Relaxed structures from a DFT study of interstitial vanadium (V, which isn't a vacancy) in Si (Fd-3m)

They can include metastable forms and reference structures, such as a clean host or a free molecule. Learned potentials proposed many of the starting structures, and made any amorphous part.

A periodic cell (Si256V, charge +1, net moment 4 μB), relaxed in HSE06:
257
Lattice="-10.8781 10.8781 10.8781 10.8781 -10.8781 10.8781 10.8781 10.8781 -10.8781" pbc="T T T"
Si 9.517 9.518 -9.518
Si 10.878 8.16 -8.159
Si 8.157 10.878 -8.159
Si 9.52 6.8 -6.801
Si 6.798 9.518 -6.799
Si 9.517 12.235 -6.797
Si 10.876 5.441 -5.439
Si 8.163 8.161 -5.444
Si 5.439 10.879 -5.44
Si 8.158 13.595 -5.438
Si 9.519 4.08 -4.08
Si 14.96 4.089 -4.068
Si 6.808 6.795 -4.09
Si 12.237 6.799 -4.079
Si 9.518 9.518 -4.078
Si 6.798 12.236 -4.078
Si 4.076 14.958 -4.078
Si 10.876 2.72 -2.718
Si 16.316 2.719 -2.716
Si 8.161 5.44 -2.72
Si 13.595 5.444 -2.714
Si 5.457 8.167 -2.736
Si 10.878 8.159 -2.72
Si 2.731 10.891 -2.719
Si 8.159 10.879 -2.718
Si 5.443 13.603 -2.722
Si 2.719 16.319 -2.718
Si 9.52 1.358 -1.359
Si 14.956 1.359 -1.358
Si 1.359 4.075 -1.357
Si 6.807 4.07 -1.365
Si 12.237 4.079 -1.359
Si 17.675 4.078 -1.357
Si 4.131 6.746 -1.414
Si 9.52 6.798 -1.36
Si 6.802 9.518 -1.357
Si 4.086 12.246 -1.358
Si 9.518 12.235 -1.356
Si 1.358 14.962 -1.357
Si 4.076 17.678 -1.356
Si 2.789 8.089 -0.068
Si 0 -0.002 0.001
Si 5.439 0 0.001
Si 10.878 -0.001 0.001
Si 16.315 -0.001 0.001
Si 2.719 2.714 0
Si 8.162 2.715 0.002
Si 13.596 2.719 0.001
Si 19.034 2.716 0
Si 5.456 5.421 0.009
Si 10.878 5.438 0.001
Si 16.313 5.437 0
Si 8.163 8.159 0
Si 5.443 10.887 -0.003
Si 2.727 13.603 -0.003
Si -0.001 16.322 0
Si 4.079 -1.36 1.36
Si 9.518 -1.36 1.36
Si 14.956 -1.36 1.36
Si 1.359 1.357 1.36
Si 6.799 1.358 1.36
Si 12.237 1.359 1.36
Si 17.675 1.358 1.361
Si -1.362 4.071 1.362
Si 4.079 4.071 1.358
Si 9.519 4.078 1.36
Si 14.955 4.078 1.361
Si 1.359 6.776 1.36
Si 6.806 6.798 1.358
Si 12.237 6.798 1.36
V 1.359 9.518 1.36
Si 4.101 9.518 1.36
Si 9.52 9.518 1.36
Si 6.806 12.239 1.362
Si 1.359 12.26 1.36
Si 4.079 14.965 1.362
Si 1.359 17.68 1.36
Si 5.439 -2.719 2.72
Si 10.878 -2.719 2.719
Si 16.315 -2.719 2.72
Si 2.718 -0.002 2.719
Si 8.158 -0.001 2.72
Si 13.596 -0.001 2.719
Si -0.001 2.715 2.72
Si 5.44 2.716 2.72
Si 10.878 2.719 2.72
Si 16.312 2.715 2.719
Si 2.727 5.434 2.723
Si 8.161 5.437 2.72
Si 13.596 5.438 2.72
Si 5.443 8.15 2.723
Si 10.879 8.159 2.719
Si -2.725 10.887 2.723
Si 8.163 10.878 2.72
Si -0.01 13.603 2.723
Si 5.456 13.615 2.712
Si -2.723 16.321 2.72
Si 2.719 16.322 2.72
Si -0.071 8.089 2.788
Si 2.788 10.948 2.788
Si 4.079 -4.077 4.081
Si 9.52 -4.077 4.08
Si 14.956 -4.079 4.078
Si 1.359 -1.36 4.08
Si 6.798 -1.359 4.079
Si 12.237 -1.36 4.078
Si 4.076 1.359 4.077
Si 9.518 1.359 4.078
Si 14.954 1.358 4.08
Si 1.358 4.075 4.077
Si 6.799 4.078 4.077
Si 12.237 4.079 4.079
Si 17.667 4.07 4.085
Si -1.414 6.746 4.134
Si 4.086 6.791 4.079
Si 9.518 6.801 4.077
Si 14.954 6.798 4.081
Si 1.359 9.518 4.108
Si 6.802 9.519 4.077
Si -1.369 12.246 4.079
Si 4.131 12.291 4.134
Si 1.359 14.962 4.077
Si 5.438 -5.436 5.44
Si 10.876 -5.44 5.438
Si 2.718 -2.719 5.44
Si 8.157 -2.721 5.438
Si 13.596 -2.719 5.437
Si -0.001 -0.001 5.44
Si 5.433 -0.002 5.434
Si 10.878 -0.001 5.437
Si 2.719 2.718 5.439
Si 8.158 2.719 5.436
Si 13.598 2.72 5.438
Si 5.443 5.434 5.442
Si 10.879 5.444 5.434
Si 16.313 5.44 5.44
Si 2.731 8.146 5.439
Si 8.159 8.158 5.439
Si -0.013 10.891 5.439
Si -2.725 13.603 5.443
Si 0.007 5.421 5.457
Si -2.739 8.167 5.457
Si 5.457 10.87 5.457
Si 2.711 13.616 5.457
Si 9.519 -6.799 6.8
Si 6.797 -4.077 6.8
Si 12.237 -4.079 6.796
Si 4.078 -1.359 6.8
Si 9.518 -1.36 6.796
Si 14.956 -1.36 6.796
Si 1.358 1.359 6.799
Si 6.788 1.363 6.788
Si 12.237 1.359 6.796
Si -1.364 4.07 6.81
Si 4.076 4.079 6.798
Si 9.514 4.089 6.788
Si -4.09 6.795 6.81
Si 1.358 6.799 6.803
Si 6.798 6.801 6.798
Si 12.236 6.799 6.8
Si -6.8 9.518 6.799
Si -1.36 9.518 6.803
Si 4.078 9.519 6.803
Si 9.518 9.519 6.799
Si -4.081 12.236 6.798
Si 1.359 12.237 6.803
Si 6.808 12.241 6.81
Si 13.589 -5.457 8.142
Si 8.139 -0.008 8.142
Si 10.885 2.738 8.142
Si 10.876 -8.16 8.16
Si 8.153 -5.444 8.156
Si 5.436 -2.72 8.16
Si 10.865 -2.732 8.16
Si 2.718 0 8.158
Si 0.001 2.715 8.164
Si 5.435 2.719 8.158
Si -2.72 5.439 8.162
Si 2.72 5.438 8.16
Si 8.158 5.442 8.158
Si -5.445 8.161 8.164
Si 0 8.159 8.161
Si 5.439 8.157 8.16
Si 10.877 8.159 8.158
Si -8.16 10.877 8.158
Si -2.721 10.879 8.16
Si 2.718 10.877 8.161
Si 8.163 10.876 8.164
Si -5.441 13.595 8.158
Si 9.52 -9.519 9.522
Si 4.077 -4.077 9.522
Si 9.51 -4.087 9.52
Si 1.359 -1.36 9.518
Si 6.794 -1.359 9.521
Si 12.237 -1.36 9.49
Si 4.076 1.36 9.518
Si 9.465 1.413 9.464
Si -4.079 4.08 9.522
Si 1.358 4.079 9.519
Si 6.789 4.088 9.514
Si -1.36 6.799 9.52
Si 4.076 6.801 9.519
Si 9.517 6.802 9.518
Si -9.519 9.518 9.518
Si -4.08 9.518 9.519
Si 1.359 9.518 9.521
Si 6.798 9.519 9.519
Si -6.799 12.235 9.518
Si 10.807 0.07 10.811
Si 10.868 -5.444 10.875
Si 2.717 -2.719 10.879
Si 8.153 -2.729 10.875
Si 0.001 -0.001 10.879
Si 5.433 0 10.878
Si -2.717 2.722 10.878
Si 2.718 2.72 10.879
Si 8.14 2.737 10.887
Si -5.438 5.443 10.878
Si 0 5.44 10.879
Si 5.434 5.443 10.88
Si -8.16 8.16 10.879
Si -2.72 8.16 10.879
Si 2.718 8.159 10.88
Si 8.157 8.159 10.879
Si 6.79 -4.08 12.24
Si 4.075 -1.36 12.238
Si 9.495 -1.36 12.238
Si 1.359 1.36 12.238
Si 6.79 1.361 12.236
Si -1.359 4.081 12.239
Si 4.076 4.081 12.238
Si 9.516 4.087 12.236
Si -4.079 6.801 12.239
Si 1.359 6.799 12.238
Si 6.796 6.801 12.238
Si 8.14 -5.457 13.59
Si 5.433 -2.72 13.599
Si 2.717 -0.001 13.597
Si -0.001 2.72 13.598
Si 5.435 2.722 13.599
Si -2.716 5.443 13.597
Si 2.717 5.44 13.598
Si 1.359 -1.36 14.958
Si 6.794 -1.36 14.955
Si -1.358 1.36 14.959
Si 4.077 1.357 14.955
Si -4.071 4.088 14.963
Si 1.359 4.079 14.957
Si 6.797 4.08 14.955
Si 2.718 -2.719 16.318
Si 0 0 16.318
Si 5.436 0.001 16.317
Si -2.718 2.719 16.319
Si 2.717 2.715 16.313
Si 5.438 5.439 16.314
Si 1.359 1.359 17.678
Si 4.082 4.07 17.667

A periodic cell (Si256V, net moment 1 μB), relaxed in r2SCAN:
257
Lattice="-10.8885 10.8885 10.8885 10.8885 -10.8885 10.8885 10.8885 10.8885 -10.8885" pbc="T T T"
Si 8.217 10.888 -8.166
Si 6.847 9.527 -6.762
Si 10.889 5.443 -5.444
Si 16.33 5.443 -5.442
Si 8.179 8.142 -5.431
Si 5.443 10.888 -5.392
Si 9.525 4.084 -4.085
Si 14.969 4.081 -4.082
Si 6.792 6.799 -4.077
Si 12.249 6.807 -4.085
Si 9.526 9.536 -4.084
Si 6.816 12.262 -4.08
Si 4.091 14.972 -4.083
Si 5.442 2.724 -2.724
Si 10.887 2.723 -2.723
Si 2.72 5.443 -2.72
Si 8.165 5.443 -2.721
Si 13.609 5.446 -2.724
Si 5.438 8.166 -2.717
Si 10.885 8.167 -2.724
Si 2.72 10.884 -2.717
Si 8.167 10.894 -2.72
Si 5.448 13.612 -2.719
Si 4.082 1.362 -1.361
Si 9.528 1.362 -1.361
Si 1.36 4.081 -1.359
Si 6.803 4.082 -1.361
Si 12.246 4.087 -1.364
Si 17.68 4.089 -1.368
Si 4.08 6.802 -1.357
Si 9.525 6.807 -1.362
Si 1.357 9.526 -1.357
Si 6.803 9.53 -1.362
Si 4.084 12.248 -1.362
Si 1.362 14.97 -1.361
Si 14.968 1.362 -1.345
Si 5.444 0.001 0.001
Si 10.89 0.005 0.005
Si 2.72 2.721 0.002
Si 8.165 2.722 -0.001
Si 13.606 2.73 -0.004
Si 5.443 5.442 0.002
Si 10.886 5.446 -0.001
Si 2.718 8.163 0.003
Si 8.164 8.169 -0.001
Si -0.002 10.888 0.002
Si 5.441 10.887 0.001
Si 2.724 13.609 -0.001
Si 8.163 13.608 0.001
Si 0.001 16.332 -0.001
Si 9.53 -1.359 1.363
Si 1.359 1.36 1.363
Si 6.805 1.361 1.362
Si 12.263 1.363 1.359
Si 17.735 1.402 1.361
Si -1.362 4.083 1.37
Si 4.082 4.082 1.363
Si 9.527 4.081 1.358
Si 14.961 4.089 1.351
Si 1.358 6.803 1.364
Si 6.805 6.805 1.361
Si 12.246 6.81 1.359
Si -1.363 9.528 1.363
Si 4.081 9.525 1.362
Si 9.526 9.529 1.361
Si 6.802 12.247 1.362
Si 1.361 12.25 1.361
Si 4.085 14.97 1.361
Si 1.365 17.691 1.36
Si 5.444 -2.722 2.723
Si 10.89 -2.717 2.727
Si 2.722 -0.002 2.72
Si 8.166 0 2.722
Si 13.62 -0.017 2.705
V 16.332 0.001 2.724
Si 0.002 2.723 2.727
Si 5.444 2.722 2.723
Si 10.889 2.717 2.716
Si 16.33 2.775 2.723
Si -2.722 5.447 2.727
Si 2.724 5.446 2.724
Si 8.167 5.443 2.721
Si 13.609 5.449 2.717
Si 0.001 8.169 2.724
Si 5.445 8.167 2.722
Si 10.886 8.169 2.722
Si -2.723 10.889 2.723
Si 2.722 10.89 2.723
Si 8.166 10.889 2.723
Si -0.002 13.612 2.721
Si 5.445 13.61 2.723
Si 2.724 16.331 2.722
Si 0.004 19.054 2.717
Si 4.082 -4.084 4.084
Si 9.528 -4.083 4.084
Si 14.969 -4.067 4.084
Si 1.359 -1.359 4.082
Si 6.805 -1.361 4.084
Si 12.264 -1.363 4.085
Si -1.359 1.373 4.095
Si 4.083 1.359 4.081
Si 9.529 1.359 4.081
Si 14.969 1.405 4.126
Si -4.072 4.087 4.095
Si 1.364 4.085 4.084
Si 6.806 4.083 4.083
Si 12.242 4.09 4.071
Si -1.359 6.809 4.084
Si 4.085 6.807 4.085
Si 9.526 6.806 4.082
Si 1.362 9.53 4.085
Si 6.805 9.528 4.084
Si 4.083 12.25 4.084
Si -1.362 12.251 4.083
Si 1.361 14.971 4.082
Si -1.355 17.687 4.071
Si 10.887 -5.445 5.446
Si 2.72 -2.72 5.443
Si 8.165 -2.724 5.444
Si 0.002 0.005 5.445
Si 5.444 0.001 5.444
Si 10.889 -0.006 5.439
Si 2.722 2.719 5.442
Si 8.168 2.721 5.443
Si -5.44 5.447 5.445
Si 0.002 5.447 5.444
Si 5.445 5.444 5.445
Si 10.886 5.446 5.444
Si -2.726 8.168 5.442
Si 2.724 8.169 5.446
Si 8.165 8.165 5.444
Si -5.444 10.889 5.444
Si -0.001 10.89 5.445
Si 5.444 10.888 5.445
Si 10.887 10.887 5.446
Si -2.724 13.613 5.442
Si 2.72 13.61 5.444
Si 8.164 13.609 5.447
Si 13.606 -2.725 5.452
Si -2.714 2.732 5.454
Si 13.584 2.736 5.459
Si 9.525 -6.807 6.806
Si 14.969 -6.804 6.803
Si 6.803 -4.083 6.805
Si 12.246 -4.086 6.809
Si 4.082 -1.359 6.804
Si 9.527 -1.364 6.804
Si 14.961 -1.37 6.811
Si 12.241 1.349 6.812
Si 1.364 1.362 6.808
Si 6.806 1.361 6.805
Si -1.356 4.089 6.811
Si 4.084 4.078 6.8
Si 9.527 4.082 6.804
Si -4.083 6.809 6.808
Si 1.362 6.807 6.804
Si 6.805 6.806 6.807
Si 12.251 6.806 6.804
Si -6.804 9.528 6.804
Si -1.367 9.529 6.801
Si 4.084 9.529 6.809
Si 9.525 9.525 6.806
Si 6.803 12.248 6.808
Si -4.084 12.251 6.805
Si 1.361 12.25 6.807
Si 10.889 -8.167 8.166
Si 8.165 -5.443 8.166
Si 5.443 -2.72 8.165
Si 10.886 -2.723 8.169
Si 2.724 0.002 8.168
Si 8.167 -0.001 8.165
Si 0.002 2.722 8.169
Si 5.445 2.723 8.166
Si 10.886 2.723 8.168
Si -2.723 5.447 8.169
Si 2.721 5.437 8.159
Si 8.167 5.444 8.166
Si 13.61 5.442 8.164
Si -5.443 8.169 8.168
Si -0.008 8.166 8.159
Si 5.449 8.171 8.169
Si 10.889 8.166 8.165
Si -8.165 10.888 8.165
Si -2.722 10.89 8.166
Si 2.726 10.893 8.169
Si 8.16 10.883 8.169
Si 5.437 13.605 8.169
Si 4.081 -4.079 9.525
Si 9.525 -4.084 9.53
Si 1.358 -1.358 9.525
Si 6.805 -1.361 9.527
Si -1.359 1.362 9.531
Si 4.085 1.363 9.529
Si 9.526 1.36 9.528
Si -4.083 4.086 9.531
Si 1.362 4.083 9.529
Si 6.805 4.085 9.528
Si -6.803 6.803 9.526
Si -1.363 6.807 9.529
Si 4.092 6.792 9.514
Si 9.53 6.803 9.525
Si -9.524 9.526 9.525
Si -4.082 9.53 9.529
Si 1.347 9.537 9.514
Si 6.805 9.526 9.543
Si 9.532 12.237 9.521
Si 2.678 8.122 10.845
Si 8.178 -8.153 10.865
Si 5.438 -5.439 10.888
Si 10.885 -5.447 10.889
Si 2.718 -2.72 10.886
Si 8.164 -2.723 10.891
Si 0.001 0.002 10.891
Si 5.445 0 10.889
Si 2.724 2.724 10.891
Si 8.165 2.722 10.887
Si -5.443 5.446 10.891
Si -0.008 5.437 10.888
Si 5.449 5.447 10.893
Si -8.165 8.163 10.886
Si -2.721 8.169 10.891
Si 8.173 8.163 10.885
Si -10.885 10.884 10.888
Si 5.425 10.87 10.9
Si 4.081 -1.36 12.248
Si 9.525 4.084 12.247
Si 6.805 6.821 12.248
Si -6.805 9.525 12.248
Si 4.016 9.464 12.186
Si 9.532 9.518 12.24
Si 6.803 -4.084 12.252
Si 1.362 1.363 12.252
Si 6.805 1.361 12.25
Si -1.366 4.078 12.252
Si 4.085 4.087 12.251
Si -4.082 6.807 12.252
Si 1.347 6.792 12.259
Si 5.442 -2.721 13.609
Si 2.722 0 13.612
Si 0 2.723 13.613
Si 5.443 2.723 13.611
Si -2.722 5.444 13.613
Si 2.726 5.447 13.615
Si 8.16 5.446 13.604
Si 5.426 8.179 13.593
Si 4.084 -4.084 14.97
Si 1.36 -1.361 14.972
Si 6.802 -1.36 14.969
Si -1.362 1.361 14.973
Si 4.083 1.361 14.972
Si -4.084 4.083 14.973
Si 1.361 4.085 14.972
Si 6.803 4.086 14.97
Si 2.724 -2.723 16.331
Si 2.72 2.722 16.332
Si 5.438 5.446 16.327
Si 1.361 1.36 17.693

A periodic cell (Si256V, net moment 1 μB), relaxed in HSE06:
257
Lattice="-10.8781 10.8781 10.8781 10.8781 -10.8781 10.8781 10.8781 10.8781 -10.8781" pbc="T T T"
Si 8.214 10.877 -8.16
Si 6.842 9.519 -6.755
Si 10.879 5.438 -5.439
Si 16.315 5.438 -5.437
Si 8.172 8.133 -5.424
Si 5.437 10.877 -5.383
Si 9.516 4.08 -4.08
Si 14.954 4.077 -4.078
Si 6.786 6.792 -4.073
Si 12.237 6.801 -4.081
Si 9.517 9.527 -4.079
Si 6.81 12.25 -4.075
Si 4.088 14.957 -4.079
Si 5.437 2.721 -2.721
Si 10.876 2.721 -2.72
Si 2.718 5.438 -2.717
Si 8.157 5.438 -2.718
Si 13.596 5.441 -2.721
Si 5.433 8.157 -2.714
Si 10.875 8.16 -2.721
Si 2.717 10.873 -2.714
Si 8.159 10.883 -2.716
Si 5.443 13.599 -2.716
Si 2.72 16.315 -2.722
Si 4.079 1.361 -1.36
Si 9.519 1.361 -1.359
Si 1.359 4.078 -1.357
Si 6.797 4.079 -1.359
Si 12.235 4.083 -1.362
Si 17.664 4.086 -1.367
Si 4.077 6.795 -1.355
Si 9.516 6.801 -1.36
Si 1.356 9.517 -1.355
Si 6.797 9.52 -1.361
Si 4.08 12.237 -1.36
Si 1.361 14.956 -1.36
Si 14.956 1.359 -1.344
Si 5.439 0.001 0.001
Si 10.88 0.005 0.005
Si 2.718 2.718 0.002
Si 8.157 2.719 -0.001
Si 13.594 2.725 -0.003
Si -0.003 5.437 0.002
Si 5.438 5.437 0.003
Si 10.876 5.441 -0.001
Si 2.716 8.156 0.003
Si 8.157 8.161 0
Si -0.003 10.878 0.003
Si 5.436 10.876 0.001
Si 2.721 13.597 0
Si 8.155 13.595 0.001
Si 0.001 16.316 -0.001
Si 14.946 4.087 1.349
Si 9.521 -1.358 1.362
Si 1.358 1.359 1.362
Si 6.799 1.36 1.361
Si 12.253 1.359 1.359
Si 17.72 1.403 1.361
Si -1.361 4.079 1.369
Si 4.079 4.078 1.362
Si 9.519 4.077 1.358
Si 1.357 6.797 1.363
Si 6.799 6.799 1.36
Si 12.234 6.804 1.358
Si -1.362 9.519 1.362
Si 4.077 9.517 1.361
Si 9.517 9.52 1.36
Si 1.359 12.239 1.36
Si 6.796 12.236 1.361
Si 4.081 14.956 1.36
Si 1.364 17.674 1.358
Si 5.439 -2.719 2.721
Si 10.88 -2.715 2.724
Si 2.72 -0.002 2.718
Si 8.158 0 2.72
Si 13.611 -0.019 2.701
V 16.324 0.007 2.727
Si 0.002 2.721 2.725
Si 5.439 2.719 2.721
Si 10.88 2.714 2.714
Si 16.315 2.776 2.718
Si -2.719 5.442 2.725
Si 2.722 5.441 2.722
Si 8.16 5.438 2.718
Si 13.596 5.445 2.715
Si 0.001 8.161 2.722
Si 5.44 8.159 2.72
Si 10.876 8.161 2.72
Si -2.721 10.879 2.721
Si 2.719 10.88 2.72
Si 8.158 10.879 2.721
Si -0.002 13.6 2.718
Si 5.439 13.597 2.721
Si 2.721 16.315 2.72
Si 0.005 19.035 2.715
Si 4.079 -4.079 4.08
Si 9.519 -4.079 4.08
Si 14.956 -4.063 4.079
Si 1.358 -1.358 4.079
Si 6.799 -1.359 4.08
Si 12.253 -1.361 4.079
Si -1.356 1.371 4.091
Si 4.079 1.357 4.077
Si 9.52 1.358 4.078
Si 14.957 1.404 4.123
Si -4.068 4.084 4.091
Si 1.363 4.082 4.08
Si 6.8 4.079 4.08
Si 12.23 4.086 4.067
Si -1.358 6.803 4.08
Si 4.081 6.801 4.081
Si 9.517 6.799 4.078
Si 1.361 9.521 4.081
Si 6.799 9.519 4.08
Si -1.36 12.24 4.08
Si 4.079 12.238 4.08
Si 1.36 14.957 4.078
Si -1.354 17.67 4.067
Si 10.877 -5.44 5.441
Si 2.718 -2.717 5.438
Si 8.157 -2.721 5.439
Si 13.594 -2.722 5.445
Si 0.002 0.005 5.44
Si 5.439 0.001 5.439
Si 10.88 -0.006 5.434
Si -2.712 2.728 5.448
Si 2.72 2.716 5.436
Si 8.16 2.718 5.438
Si -5.435 5.442 5.44
Si 0.002 5.441 5.439
Si 5.44 5.439 5.44
Si 10.876 5.441 5.439
Si -2.723 8.16 5.436
Si 2.721 8.161 5.441
Si 8.157 8.157 5.439
Si -5.439 10.879 5.439
Si -0.001 10.88 5.44
Si 5.438 10.878 5.44
Si 10.876 10.877 5.441
Si -2.722 13.6 5.438
Si 2.718 13.597 5.439
Si 8.156 13.596 5.442
Si 13.572 2.734 5.454
Si 9.516 -6.8 6.8
Si 14.954 -6.797 6.797
Si 6.797 -4.079 6.798
Si 12.235 -4.081 6.802
Si 4.079 -1.358 6.798
Si 9.519 -1.362 6.797
Si 14.946 -1.37 6.806
Si 12.23 1.347 6.806
Si 1.363 1.36 6.802
Si 6.8 1.36 6.799
Si -1.355 4.085 6.804
Si 4.08 4.074 6.794
Si 9.518 4.078 6.798
Si -4.08 6.803 6.802
Si 1.36 6.8 6.798
Si 6.799 6.799 6.801
Si 12.239 6.798 6.797
Si -6.798 9.519 6.798
Si -1.366 9.52 6.794
Si 4.08 9.52 6.802
Si 9.516 9.516 6.8
Si -4.08 12.24 6.799
Si 1.359 12.239 6.801
Si 6.796 12.236 6.802
Si 10.879 -8.159 8.158
Si 8.157 -5.437 8.158
Si 5.438 -2.717 8.157
Si 10.876 -2.72 8.161
Si 2.722 0.002 8.161
Si 8.16 -0.001 8.157
Si 0.001 2.719 8.161
Si 5.44 2.72 8.159
Si 10.876 2.719 8.161
Si -2.721 5.441 8.161
Si 2.718 5.431 8.15
Si 8.159 5.438 8.158
Si -5.438 8.161 8.161
Si -0.009 8.158 8.151
Si 5.443 8.163 8.161
Si 10.879 8.158 8.158
Si -8.157 10.878 8.157
Si -2.72 10.88 8.159
Si 2.724 10.883 8.161
Si 8.152 10.872 8.161
Si 5.432 13.592 8.161
Si 4.077 -4.074 9.515
Si 9.516 -4.08 9.521
Si 1.357 -1.357 9.517
Si 6.799 -1.36 9.519
Si -1.358 1.36 9.523
Si 4.081 1.361 9.521
Si 9.517 1.358 9.519
Si -4.079 4.082 9.523
Si 1.36 4.078 9.52
Si 6.799 4.081 9.519
Si -6.797 6.797 9.517
Si -1.362 6.8 9.52
Si 4.087 6.784 9.503
Si 9.521 6.797 9.516
Si -9.514 9.517 9.515
Si -4.079 9.521 9.521
Si 1.344 9.527 9.503
Si 6.798 9.517 9.534
Si 9.524 12.226 9.512
Si 2.671 8.111 10.831
Si 8.172 -8.144 10.853
Si 5.433 -5.433 10.877
Si 2.716 -2.717 10.876
Si 8.157 -2.72 10.88
Si 0.001 0.002 10.881
Si 5.44 0 10.879
Si 2.721 2.721 10.881
Si 8.157 2.719 10.877
Si -5.438 5.441 10.881
Si -0.009 5.431 10.878
Si 5.443 5.442 10.883
Si -8.157 8.156 10.876
Si -2.718 8.161 10.881
Si 8.163 8.156 10.875
Si -10.873 10.873 10.877
Si 5.419 10.859 10.893
Si 6.797 -4.08 12.24
Si 4.077 -1.359 12.236
Si 1.361 1.361 12.241
Si 6.799 1.36 12.239
Si -1.366 4.074 12.24
Si 4.08 4.082 12.24
Si 9.516 4.081 12.236
Si -4.079 6.801 12.241
Si 1.344 6.784 12.247
Si 6.798 6.815 12.237
Si 4.01 9.45 12.169
Si -6.799 9.517 12.236
Si 9.525 9.508 12.228
Si 5.436 -2.719 13.596
Si 2.719 0 13.599
Si -0.001 2.72 13.6
Si 5.438 2.72 13.598
Si -2.72 5.439 13.6
Si 2.724 5.442 13.603
Si 8.152 5.442 13.592
Si 5.419 8.174 13.579
Si 4.08 -4.08 14.957
Si 1.359 -1.36 14.958
Si 6.796 -1.359 14.955
Si -1.36 1.36 14.959
Si 4.079 1.36 14.958
Si -4.08 4.079 14.959
Si 1.36 4.081 14.958
Si 6.796 4.082 14.956
Si 2.721 -2.72 16.316
Si 2.718 2.719 16.317
Si 5.432 5.442 16.312
Si 1.36 1.358 17.676
